Relaxed structures from a DFT study of Ag on Mo's site at the 1/2⟨111⟩ screw dislocation in Mo (Im-3m)

They can include metastable forms and reference structures, such as a clean host or a free molecule. Learned potentials proposed many of the starting structures, and made any amorphous part.

The defect in the dipole's cell (AgMo692), relaxed in PBEsol with the first 510 atoms held:
693
Lattice="26.8772 -24.396 1.3538 26.8772 24.396 -1.3538 0 0 8.1315" pbc="T T T"
Mo 27.551 21.079 -1.038
Mo 37.763 12.198 -0.619
Mo 18.612 9.994 -0.378
Mo 33.944 9.976 -0.445
Mo 33.944 14.419 -0.445
Mo 18.619 5.584 -0.28
Mo 22.465 7.778 -0.258
Mo 30.125 7.75 -0.296
Mo 26.304 9.98 -0.275
Mo 22.466 12.197 -0.3
Mo 30.128 12.197 -0.337
Mo 26.304 14.414 -0.275
Mo 22.464 16.616 -0.258
Mo 30.125 16.645 -0.294
Mo 30.104 3.303 -0.164
Mo 26.291 5.543 -0.197
Mo 26.291 18.851 -0.195
Mo 30.104 21.093 -0.162
Mo 18.591 1.157 -0.052
Mo 9.552 3.385 -0.087
Mo 22.445 3.35 -0.132
Mo 26.25 1.105 -0.048
Mo 26.25 23.29 -0.046
Mo 9.573 7.785 0.066
Mo 18.54 -3.298 0.217
Mo 14.756 -1.093 0.219
Mo 40.31 7.77 0.152
Mo 13.46 5.582 0.335
Mo 13.452 9.99 0.295
Mo 36.489 9.981 0.348
Mo 36.489 14.414 0.348
Mo 4.481 -1.073 0.375
Mo 50.574 -1.123 0.409
Mo 14.707 -5.544 0.492
Mo 8.275 1.167 0.533
Mo 17.328 7.789 0.514
Mo 32.672 7.75 0.537
Mo 32.672 12.197 0.495
Mo 32.671 16.646 0.538
Mo 4.43 3.369 0.609
Mo 21.183 9.991 0.593
Mo 28.854 9.975 0.601
Mo 25.027 12.197 0.622
Mo 21.183 14.403 0.593
Mo 28.854 14.42 0.602
Mo 10.887 -7.77 0.749
Mo 13.476 1.164 0.683
Mo 17.332 3.379 0.684
Mo 28.844 5.531 0.683
Mo 46.68 5.524 0.719
Mo 21.181 5.573 0.682
Mo 25.023 7.767 0.661
Mo 25.022 16.627 0.661
Mo 28.843 18.864 0.685
Mo 10.882 -3.336 0.824
Mo 28.804 1.088 0.845
Mo 24.998 3.333 0.777
Mo 8.274 5.585 0.841
Mo 24.997 21.062 0.779
Mo 24.946 -1.106 0.948
Mo 21.143 1.14 0.86
Mo 42.856 7.758 0.922
Mo 7.066 -5.528 0.996
Mo 17.288 -1.068 1.019
Mo 24.905 -18.852 1.096
Mo 24.905 -5.544 1.097
Mo 21.092 -3.304 1.065
Mo 12.16 3.405 1.129
Mo 12.16 7.783 1.13
Mo 39.037 9.986 1.128
Mo 32.578 -18.811 1.182
Mo 21.071 -16.646 1.194
Mo 28.732 -16.617 1.158
Mo 24.893 -14.415 1.175
Mo 21.069 -12.198 1.237
Mo 28.731 -12.198 1.2
Mo 24.893 -9.98 1.175
Mo 21.071 -7.75 1.196
Mo 28.732 -7.779 1.159
Mo 7.031 -1.067 1.238
Mo 17.253 -14.42 1.345
Mo 32.585 -14.402 1.279
Mo 17.252 -9.977 1.346
Mo 17.254 -5.528 1.26
Mo 35.217 7.758 1.334
Mo 16.033 9.992 1.327
Mo 35.216 12.198 1.302
Mo 35.217 16.638 1.335
Mo 13.438 -3.337 1.432
Mo 3.176 1.141 1.397
Mo 49.269 1.088 1.41
Mo 16.046 5.584 1.418
Mo 31.4 9.973 1.448
Mo 31.4 14.422 1.449
Mo 13.434 -12.198 1.52
Mo 13.433 -7.771 1.506
Mo 31.394 5.524 1.536
Mo 19.9 7.787 1.502
Mo 23.747 9.985 1.53
Mo 19.897 12.197 1.456
Mo 27.58 12.197 1.513
Mo 23.747 14.409 1.53
Mo 31.394 18.871 1.538
Mo 10.846 1.166 1.581
Mo 6.988 3.379 1.576
Mo 19.891 3.368 1.649
Mo 23.737 5.558 1.61
Mo 27.576 7.757 1.552
Mo 27.576 16.637 1.553
Mo 23.736 18.836 1.611
Mo 16.045 1.166 1.726
Mo 27.551 3.316 1.671
Mo 27.551 21.079 1.672
Mo 27.5 -23.273 1.845
Mo 9.613 -5.544 1.763
Mo 27.5 -1.123 1.845
Mo 23.697 1.122 1.766
Mo 23.645 -21.079 1.938
Mo 23.645 -3.317 1.94
Mo 19.838 -1.074 1.882
Mo 10.861 5.582 1.923
Mo 41.585 9.981 1.909
Mo 27.46 -18.837 2
Mo 27.46 -5.559 2.001
Mo 5.78 -3.297 2.04
Mo 9.564 -1.092 2.039
Mo 23.621 -16.638 2.058
Mo 31.297 -16.608 2.109
Mo 27.449 -14.409 2.081
Mo 23.616 -12.198 2.098
Mo 27.449 -9.986 2.081
Mo 23.62 -7.758 2.059
Mo 19.802 -5.525 2.075
Mo 15.989 -3.308 2.129
Mo 37.763 7.77 2.105
Mo 37.763 12.198 2.091
Mo 19.796 -14.423 2.162
Mo 31.3 -12.198 2.155
Mo 19.796 -9.974 2.163
Mo 1.927 -1.089 2.201
Mo 14.747 7.785 2.193
Mo 35.164 -14.403 2.285
Mo 15.981 -12.198 2.309
Mo 15.98 -7.759 2.277
Mo 51.823 1.105 2.303
Mo 5.729 1.157 2.31
Mo 14.768 3.384 2.347
Mo 18.612 9.994 2.332
Mo 33.944 9.976 2.265
Mo 33.944 14.419 2.266
Mo 47.969 3.303 2.419
Mo 18.619 5.584 2.431
Mo 30.125 7.75 2.415
Mo 26.304 9.98 2.436
Mo 22.466 12.197 2.411
Mo 30.128 12.197 2.373
Mo 26.304 14.414 2.436
Mo 30.125 16.645 2.417
Mo 12.16 -9.986 2.483
Mo 12.16 -5.555 2.483
Mo 12.159 -1.109 2.486
Mo 30.104 3.303 2.546
Mo 26.291 5.543 2.514
Mo 22.465 7.778 2.452
Mo 22.464 16.616 2.452
Mo 26.291 18.851 2.515
Mo 30.104 21.093 2.549
Mo 9.552 3.385 2.624
Mo 22.445 3.35 2.579
Mo 26.25 1.105 2.663
Mo 18.591 1.157 2.659
Mo 26.25 23.29 2.665
Mo 26.199 -21.062 2.832
Mo 8.331 -3.307 2.838
Mo 26.198 -3.333 2.834
Mo 22.392 -1.089 2.766
Mo 9.573 7.785 2.777
Mo 22.353 -18.865 2.926
Mo 30.016 -18.822 2.929
Mo 26.174 -16.628 2.949
Mo 26.174 -7.768 2.95
Mo 22.352 -5.531 2.928
Mo 18.54 -3.298 2.928
Mo 14.756 -1.093 2.93
Mo 40.31 7.77 2.862
Mo 22.342 -14.42 3.009
Mo 30.013 -14.404 3.018
Mo 26.17 -12.198 2.989
Mo 22.342 -9.975 3.01
Mo 30.013 -9.992 3.018
Mo 13.46 5.582 3.046
Mo 13.452 9.99 3.005
Mo 18.525 -16.647 3.072
Mo 33.869 -16.606 3.099
Mo 18.525 -12.198 3.116
Mo 18.525 -7.75 3.074
Mo 4.481 -1.073 3.086
Mo 50.574 -1.123 3.12
Mo 36.489 9.981 3.058
Mo 36.489 14.414 3.059
Mo 14.707 -5.544 3.203
Mo 8.275 1.167 3.243
Mo 17.328 7.789 3.224
Mo 32.672 7.75 3.247
Mo 32.672 12.197 3.205
Mo 32.671 16.646 3.249
Mo 37.745 -14.406 3.317
Mo 14.708 -9.982 3.263
Mo 4.43 3.369 3.32
Mo 21.183 9.991 3.303
Mo 28.854 9.975 3.312
Mo 25.027 12.197 3.332
Mo 21.183 14.403 3.303
Mo 28.854 14.42 3.313
Mo 13.476 1.164 3.394
Mo 17.332 3.379 3.394
Mo 28.844 5.531 3.393
Mo 46.68 5.524 3.429
Mo 21.181 5.573 3.393
Mo 25.023 7.767 3.371
Mo 25.022 16.627 3.372
Mo 28.844 18.864 3.396
Mo 10.887 -7.77 3.459
Mo 10.882 -3.336 3.535
Mo 24.998 3.333 3.488
Mo 24.997 21.062 3.489
Mo 21.143 1.14 3.571
Mo 28.804 1.088 3.556
Mo 8.274 5.585 3.552
Mo 42.856 7.758 3.633
Mo 28.753 -21.045 3.743
Mo 7.066 -5.528 3.707
Mo 17.288 -1.068 3.73
Mo 24.946 -1.106 3.658
Mo 24.905 -18.852 3.806
Mo 24.905 -5.544 3.808
Mo 21.092 -3.304 3.775
Mo 12.16 3.405 3.839
Mo 12.16 7.783 3.84
Mo 39.037 9.986 3.839
Mo 32.578 -18.811 3.893
Mo 21.071 -16.646 3.905
Mo 28.732 -16.617 3.869
Mo 24.893 -14.415 3.885
Mo 21.069 -12.198 3.948
Mo 28.731 -12.198 3.911
Mo 24.893 -9.98 3.886
Mo 21.071 -7.75 3.906
Mo 28.732 -7.779 3.869
Mo 7.031 -1.067 3.949
Mo 32.585 -14.402 3.989
Mo 17.254 -5.528 3.97
Mo 35.217 7.758 4.045
Mo 16.033 9.992 4.037
Mo 35.216 12.198 4.013
Mo 35.217 16.638 4.045
Mo 17.253 -14.42 4.055
Mo 17.253 -9.977 4.056
Mo 13.438 -3.337 4.143
Mo 3.176 1.141 4.108
Mo 49.269 1.088 4.12
Mo 16.046 5.584 4.129
Mo 13.434 -12.198 4.23
Mo 13.433 -7.771 4.217
Mo 31.394 5.524 4.246
Mo 19.9 7.787 4.213
Mo 23.747 9.985 4.24
Mo 31.4 9.973 4.158
Mo 19.897 12.197 4.166
Mo 27.58 12.197 4.223
Mo 23.747 14.409 4.24
Mo 31.4 14.422 4.159
Mo 31.394 18.871 4.248
Mo 10.846 1.166 4.292
Mo 6.988 3.379 4.286
Mo 23.737 5.558 4.321
Mo 27.576 7.757 4.262
Mo 27.576 16.637 4.264
Mo 23.736 18.836 4.321
Mo 16.045 1.166 4.437
Mo 27.551 3.316 4.381
Mo 19.891 3.368 4.359
Mo 27.551 21.079 4.383
Mo 9.613 -5.544 4.473
Mo 23.697 1.122 4.476
Mo 27.5 -23.273 4.556
Mo 23.645 -21.079 4.649
Mo 19.838 -1.074 4.593
Mo 27.5 -1.123 4.556
Mo 10.861 5.582 4.634
Mo 41.585 9.981 4.619
Mo 27.46 -18.837 4.71
Mo 27.46 -5.559 4.711
Mo 23.645 -3.317 4.651
Mo 9.564 -1.092 4.749
Mo 23.621 -16.638 4.768
Mo 31.297 -16.608 4.82
Mo 27.449 -14.409 4.792
Mo 23.616 -12.198 4.809
Mo 27.449 -9.986 4.792
Mo 23.62 -7.758 4.77
Mo 19.802 -5.525 4.785
Mo 5.78 -3.298 4.751
Mo 15.989 -3.308 4.839
Mo 37.763 7.77 4.815
Mo 37.763 12.198 4.802
Mo 19.796 -14.423 4.873
Mo 31.3 -12.198 4.865
Mo 19.796 -9.974 4.874
Mo 1.927 -1.089 4.911
Mo 14.747 7.785 4.903
Mo 35.164 -14.403 4.996
Mo 15.981 -12.198 5.019
Mo 15.98 -7.759 4.987
Mo 51.823 1.105 5.013
Mo 5.729 1.157 5.021
Mo 18.612 9.994 5.043
Mo 33.944 9.976 4.976
Mo 33.944 14.419 4.976
Mo 47.969 3.303 5.129
Mo 14.768 3.384 5.058
Mo 18.619 5.584 5.141
Mo 30.125 7.75 5.125
Mo 26.304 9.98 5.146
Mo 22.466 12.197 5.121
Mo 30.128 12.197 5.084
Mo 26.304 14.414 5.146
Mo 30.125 16.645 5.127
Mo 12.16 -9.986 5.193
Mo 12.16 -5.555 5.193
Mo 12.159 -1.109 5.196
Mo 26.291 5.543 5.224
Mo 22.465 7.778 5.163
Mo 22.464 16.616 5.163
Mo 26.291 18.851 5.226
Mo 30.104 3.303 5.257
Mo 9.552 3.385 5.334
Mo 22.445 3.35 5.289
Mo 30.104 21.093 5.259
Mo 26.25 1.105 5.373
Mo 18.591 1.157 5.369
Mo 26.25 23.29 5.375
Mo 26.199 -21.062 5.543
Mo 8.331 -3.307 5.549
Mo 26.198 -3.333 5.544
Mo 22.392 -1.089 5.476
Mo 9.573 7.785 5.487
Mo 22.353 -18.865 5.636
Mo 30.016 -18.822 5.64
Mo 22.352 -5.531 5.639
Mo 18.54 -3.298 5.638
Mo 14.756 -1.093 5.64
Mo 40.31 7.77 5.573
Mo 26.174 -16.628 5.66
Mo 22.342 -14.42 5.719
Mo 30.013 -14.404 5.729
Mo 26.17 -12.198 5.7
Mo 22.342 -9.975 5.72
Mo 30.013 -9.992 5.729
Mo 26.174 -7.768 5.661
Mo 13.452 9.99 5.716
Mo 18.525 -16.647 5.783
Mo 33.869 -16.606 5.809
Mo 18.525 -12.198 5.827
Mo 18.525 -7.75 5.785
Mo 4.481 -1.073 5.796
Mo 50.574 -1.123 5.83
Mo 13.46 5.582 5.756
Mo 36.489 9.981 5.769
Mo 36.489 14.414 5.769
Mo 14.707 -5.544 5.913
Mo 17.328 7.789 5.935
Mo 32.672 12.197 5.916
Mo 37.745 -14.406 6.027
Mo 14.708 -9.982 5.973
Mo 8.275 1.167 5.954
Mo 4.43 3.369 6.03
Mo 32.672 7.75 5.958
Mo 21.183 9.991 6.014
Mo 28.854 9.975 6.022
Mo 25.027 12.197 6.043
Mo 21.183 14.403 6.014
Mo 28.854 14.42 6.024
Mo 32.671 16.646 5.96
Mo 13.476 1.164 6.105
Mo 17.332 3.379 6.105
Mo 28.844 5.531 6.104
Mo 46.68 5.524 6.14
Mo 21.181 5.573 6.103
Mo 25.023 7.767 6.082
Mo 25.022 16.627 6.083
Mo 28.844 18.864 6.107
Mo 10.887 -7.77 6.17
Mo 10.882 -3.336 6.245
Mo 24.998 3.333 6.198
Mo 24.997 21.062 6.2
Mo 21.143 1.14 6.281
Mo 28.804 1.088 6.266
Mo 8.274 5.585 6.262
Mo 42.856 7.758 6.343
Mo 7.066 -5.528 6.417
Mo 17.288 -1.068 6.44
Mo 24.946 -1.106 6.369
Mo 28.753 -21.045 6.454
Mo 24.905 -18.852 6.517
Mo 24.905 -5.544 6.518
Mo 21.092 -3.304 6.486
Mo 39.037 9.986 6.549
Mo 32.578 -18.811 6.603
Mo 21.071 -16.646 6.615
Mo 28.732 -16.617 6.579
Mo 24.893 -14.415 6.596
Mo 28.731 -12.198 6.621
Mo 24.893 -9.98 6.596
Mo 21.071 -7.75 6.617
Mo 28.732 -7.779 6.58
Mo 12.16 3.405 6.55
Mo 12.16 7.783 6.551
Mo 32.585 -14.402 6.7
Mo 21.069 -12.198 6.658
Mo 17.254 -5.528 6.681
Mo 7.031 -1.067 6.659
Mo 16.033 9.992 6.748
Mo 35.216 12.198 6.724
Mo 17.253 -14.42 6.766
Mo 17.253 -9.977 6.767
Mo 3.176 1.141 6.819
Mo 49.269 1.088 6.83
Mo 16.046 5.584 6.839
Mo 35.217 7.758 6.756
Mo 35.217 16.638 6.756
Mo 13.434 -12.198 6.941
Mo 13.433 -7.771 6.927
Mo 13.438 -3.337 6.854
Mo 19.9 7.787 6.924
Mo 31.4 9.973 6.869
Mo 19.897 12.197 6.877
Mo 27.58 12.197 6.934
Mo 31.4 14.422 6.87
Mo 10.846 1.166 7.003
Mo 6.988 3.379 6.997
Mo 31.394 5.524 6.957
Mo 23.737 5.558 7.032
Mo 27.576 7.757 6.973
Mo 23.747 9.985 6.951
Mo 23.747 14.409 6.951
Mo 27.576 16.637 6.974
Mo 23.736 18.836 7.032
Mo 31.394 18.871 6.959
Mo 16.045 1.166 7.148
Mo 27.551 3.316 7.092
Mo 19.891 3.368 7.07
Mo 9.613 -5.544 7.184
Mo 23.697 1.122 7.187
Mo 27.5 -23.273 7.266
Mo 19.838 -1.074 7.304
Mo 27.5 -1.123 7.266
Mo 10.861 5.582 7.345
Mo 41.585 9.981 7.329
Mo 23.645 -21.079 7.359
Mo 27.46 -18.837 7.421
Mo 27.46 -5.559 7.421
Mo 23.645 -3.317 7.361
Mo 23.621 -16.638 7.479
Mo 31.297 -16.608 7.53
Mo 27.449 -14.409 7.502
Mo 23.616 -12.198 7.519
Mo 27.449 -9.986 7.502
Mo 23.62 -7.758 7.48
Mo 19.802 -5.525 7.496
Mo 5.78 -3.297 7.462
Mo 15.989 -3.308 7.55
Mo 9.564 -1.092 7.46
Mo 37.763 7.77 7.526
Mo 19.796 -14.423 7.583
Mo 31.3 -12.198 7.575
Mo 19.796 -9.974 7.584
Mo 1.927 -1.089 7.622
Mo 14.747 7.785 7.614
Mo 35.164 -14.403 7.705
Mo 15.981 -12.198 7.729
Mo 15.98 -7.759 7.698
Mo 51.823 1.105 7.724
Mo 5.729 1.157 7.732
Mo 47.969 3.303 7.84
Mo 14.768 3.384 7.769
Mo 12.16 -9.986 7.904
Mo 12.16 -5.555 7.904
Mo 12.159 -1.109 7.907
Mo 22.392 -1.089 8.187
Mo 26.199 -21.062 8.253
Mo 22.353 -18.865 8.346
Mo 22.352 -5.531 8.349
Mo 8.33 -3.307 8.26
Mo 26.198 -3.333 8.254
Mo 30.016 -18.822 8.35
Mo 26.174 -16.628 8.37
Mo 22.342 -14.42 8.429
Mo 30.013 -14.404 8.439
Mo 26.17 -12.198 8.41
Mo 22.342 -9.975 8.43
Mo 30.013 -9.992 8.439
Mo 26.174 -7.768 8.371
Mo 18.525 -16.647 8.493
Mo 33.869 -16.606 8.519
Mo 18.525 -12.198 8.537
Mo 18.525 -7.75 8.495
Mo 37.745 -14.406 8.737
Mo 14.708 -9.982 8.684
Mo 28.753 -21.045 9.164
Mo 14.743 12.195 -0.548
Mo 18.613 14.402 -0.375
Mo 44.132 5.529 -0.092
Mo 40.314 3.342 0.084
Mo 33.88 -3.382 0.194
Mo 46.76 -3.369 0.306
Mo 42.916 -1.154 0.412
Mo 36.489 5.547 0.404
Mo 46.713 1.072 0.534
Mo 17.322 12.197 0.469
Mo 37.744 -9.997 0.603
Mo 37.724 -5.678 0.585
Mo 36.441 1.104 0.662
Mo 32.655 3.299 0.677
Mo 21.179 18.823 0.688
Mo 41.63 -7.798 0.845
Mo 42.868 3.312 0.782
Mo 32.614 -1.159 0.931
Mo 28.756 -3.35 1.027
Mo 45.49 -5.584 1.083
Mo 41.658 -3.36 1.053
Mo 39.029 1.132 1.134
Mo 39.036 5.557 1.129
Mo 32.582 -5.583 1.167
Mo 36.505 -3.393 1.193
Mo 49.32 -3.35 1.226
Mo 32.582 -9.996 1.274
Mo 45.461 -1.158 1.321
Mo 16.037 14.398 1.33
Mo 36.454 -12.202 1.449
Mo 36.439 -7.805 1.416
Mo 35.204 3.311 1.473
Mo 19.9 16.61 1.507
Mo 41.626 1.104 1.594
Mo 45.418 3.298 1.578
Mo 40.332 -9.997 1.651
Mo 40.338 -5.577 1.684
Mo 31.362 1.072 1.719
Mo 35.169 -1.172 1.841
Mo 44.204 -7.79 1.874
Mo 31.314 -3.368 1.948
Mo 41.584 5.547 1.852
Mo 31.297 -7.787 2.104
Mo 44.208 -3.381 2.063
Mo 35.152 -5.584 2.174
Mo 40.387 -1.112 2.196
Mo 48.018 -1.142 2.222
Mo 37.756 3.345 2.174
Mo 14.742 12.194 2.161
Mo 35.159 -9.997 2.282
Mo 33.942 5.528 2.348
Mo 18.615 14.4 2.334
Mo 44.163 1.072 2.393
Mo 39.036 -12.2 2.482
Mo 39.046 -7.795 2.487
Mo 39.075 -3.398 2.524
Mo 33.913 1.067 2.571
Mo 44.133 5.529 2.619
Mo 30.057 -1.14 2.741
Mo 42.923 -5.586 2.792
Mo 37.726 -1.142 2.786
Mo 40.316 3.341 2.797
Mo 30.018 -5.574 2.921
Mo 33.888 -3.377 2.888
Mo 46.762 -3.369 3.019
Mo 33.875 -12.198 3.141
Mo 33.866 -7.792 3.087
Mo 42.92 -1.156 3.128
Mo 36.489 5.546 3.114
Mo 46.713 1.072 3.245
Mo 17.322 12.197 3.18
Mo 37.741 -9.995 3.312
Mo 37.743 -5.584 3.262
Mo 36.448 1.092 3.365
Mo 32.656 3.297 3.387
Mo 21.178 18.821 3.4
Mo 41.621 -7.779 3.548
Mo 42.867 3.311 3.494
Mo 32.612 -1.158 3.642
Mo 28.755 -3.35 3.738
Mo 45.492 -5.582 3.795
Mo 41.654 -3.382 3.752
Mo 39.037 1.128 3.838
Mo 39.036 5.558 3.839
Mo 32.582 -5.581 3.878
Mo 36.42 -3.381 3.918
Mo 49.318 -3.351 3.937
Mo 32.581 -9.995 3.987
Mo 45.462 -1.159 4.033
Mo 16.038 14.398 4.038
Mo 36.453 -7.779 4.124
Mo 36.455 -12.201 4.16
Mo 35.207 3.311 4.183
Mo 19.899 16.608 4.217
Mo 41.626 1.091 4.31
Mo 45.418 3.297 4.288
Mo 40.332 -9.995 4.361
Mo 40.33 -5.584 4.408
Mo 31.361 1.072 4.43
Mo 35.154 -1.155 4.546
Mo 44.207 -7.792 4.585
Mo 41.585 5.546 4.563
Mo 31.312 -3.368 4.656
Mo 31.296 -7.785 4.814
Mo 44.185 -3.378 4.785
Mo 35.15 -5.586 4.879
Mo 40.348 -1.142 4.89
Mo 48.017 -1.141 4.933
Mo 37.757 3.342 4.88
Mo 14.743 12.194 4.872
Mo 35.159 -9.997 4.99
Mo 18.615 14.4 5.046
Mo 38.999 -3.399 5.141
Mo 44.161 1.067 5.104
Mo 33.941 5.529 5.058
Mo 39.037 -12.2 5.192
Mo 39.028 -7.795 5.185
Mo 33.911 1.072 5.282
Mo 44.132 5.528 5.328
Mo 42.922 -5.584 5.498
Mo 30.057 -1.141 5.453
Mo 37.687 -1.112 5.481
Mo 40.318 3.344 5.504
Mo 30.017 -5.573 5.633
Mo 33.865 -3.38 5.61
Mo 46.759 -3.369 5.727
Mo 33.869 -7.789 5.798
Mo 42.906 -1.172 5.834
Mo 36.489 5.547 5.825
Mo 33.875 -12.198 5.852
Mo 17.323 12.195 5.891
Mo 37.742 -9.997 6.022
Mo 37.736 -5.577 5.987
Mo 46.712 1.071 5.955
Mo 36.448 1.105 6.081
Mo 32.656 3.298 6.098
Mo 21.179 18.822 6.11
Mo 42.869 3.31 6.204
Mo 41.635 -7.806 6.256
Mo 28.754 -3.349 6.448
Mo 32.613 -1.158 6.354
Mo 45.49 -5.584 6.506
Mo 41.568 -3.394 6.477
Mo 39.045 1.132 6.542
Mo 39.036 5.557 6.549
Mo 32.584 -5.583 6.589
Mo 36.415 -3.361 6.617
Mo 49.317 -3.35 6.648
Mo 32.583 -9.993 6.696
Mo 45.46 -1.16 6.743
Mo 36.443 -7.797 6.826
Mo 16.036 14.4 6.75
Mo 36.454 -12.2 6.869
Mo 35.206 3.312 6.895
Mo 19.899 16.609 6.927
Mo 41.633 1.103 7.013
Mo 45.418 3.299 6.999
Mo 40.33 -9.997 7.07
Mo 40.349 -5.678 7.085
Mo 31.361 1.073 7.141
Mo 44.205 -7.79 7.294
Mo 35.16 -1.154 7.263
Mo 41.585 5.547 7.273
Mo 31.313 -3.368 7.368
Mo 31.297 -7.786 7.525
Mo 44.193 -3.382 7.479
Mo 35.154 -5.586 7.594
Mo 40.344 -1.108 7.625
Mo 48.016 -1.141 7.643
Mo 37.76 3.343 7.594
Mo 35.16 -9.996 7.701
Mo 44.161 1.067 7.812
Mo 33.941 5.529 7.768
Mo 39.037 -12.203 7.903
Mo 39.037 -7.816 7.902
Ag 39.036 -3.473 7.898
Mo 33.913 1.067 7.995
Mo 42.919 -5.586 8.209
Mo 30.059 -1.141 8.163
Mo 37.73 -1.108 8.185
Mo 30.018 -5.573 8.343
Mo 33.869 -7.79 8.51
Mo 33.873 -12.2 8.562
